Relaxed crystal structures

HfSi2O6 (C2/c), relaxed in HSE06:
{"group": "C2/c", "cell": {"a": 9.879, "b": 9.147, "c": 5.384, "beta": 109.24}, "sites": [["Hf", "4e", 0, 0.1156, 0.25], ["Si", "8f", 0.2016, 0.4202, 0.2459], ["O", "8f", 0.1215, 0.064, 0.6392], ["O", "8f", 0.1441, 0.2547, 0.2156], ["O", "8f", 0.146, 0.4988, 0.9621]]}

HfGeO4 (I41/a), relaxed in HSE06:
{"group": "I4_1/a", "origin": 2, "cell": {"a": 4.852, "c": 10.508}, "sites": [["Hf", "4a", 0, 0.25, 0.125], ["Ge", "4b", 0, 0.25, 0.625], ["O", "16f", 0.1719, 0.0179, 0.2932]]}

NdHfSbO6 (P312), relaxed in HSE06:
{"group": "P312", "cell": {"a": 5.37, "c": 5.048}, "sites": [["Nd", "1a", 0, 0, 0], ["Hf", "1d", "1/3", "2/3", 0.5], ["Sb", "1f", "2/3", "1/3", 0.5], ["O", "6l", 0.3708, 0.0141, 0.2829]]}

NdHfSbO6 (P312), relaxed in r2SCAN:
{"group": "P312", "cell": {"a": 5.378, "c": 5.044}, "sites": [["Nd", "1a", 0, 0, 0], ["Hf", "1d", "1/3", "2/3", 0.5], ["Sb", "1f", "2/3", "1/3", 0.5], ["O", "6l", 0.371, 0.0133, 0.2817]]}

Hf3SnO8 (P2), relaxed in HSE06:
{"group": "P2", "cell": {"a": 4.88, "b": 5.728, "c": 5.22, "beta": 90.52}, "sites": [["Hf", "1a", 0, 0, 0], ["Hf", "1b", 0, 0.6446, 0.5], ["Hf", "1c", 0.5, 0.4992, 0], ["Sn", "1d", 0.5, 0.1493, 0.5], ["O", "2e", 0.2201, 0.7121, 0.8307], ["O", "2e", 0.2306, 0.9263, 0.33], ["O", "2e", 0.2737, 0.4243, 0.3259], ["O", "2e", 0.2762, 0.2109, 0.8247]]}

Hf3SnO8 (P-1), relaxed in HSE06:
{"group": "P-1", "cell": {"a": 7.434, "b": 6.855, "c": 7.304, "alpha": 62.68, "beta": 65.23, "gamma": 60.21}, "sites": [["Sn", "2i", 0.9816, 0.2181, 0.0472], ["Hf", "2i", 0.4883, 0.7207, 0.5508], ["Hf", "2i", 0.449, 0.2617, 0.0107], ["Hf", "2i", 0.9484, 0.7581, 0.5183], ["O", "2i", 0.3035, 0.0619, 0.0101], ["O", "2i", 0.8072, 0.5573, 0.5067], ["O", "2i", 0.4967, 0.3681, 0.691], ["O", "2i", 0.9906, 0.871, 0.1966], ["O", "2i", 0.3871, 0.0823, 0.3657], ["O", "2i", 0.8861, 0.5693, 0.8694], ["O", "2i", 0.6304, 0.3382, 0.1142], ["O", "2i", 0.1275, 0.8353, 0.6211]]}
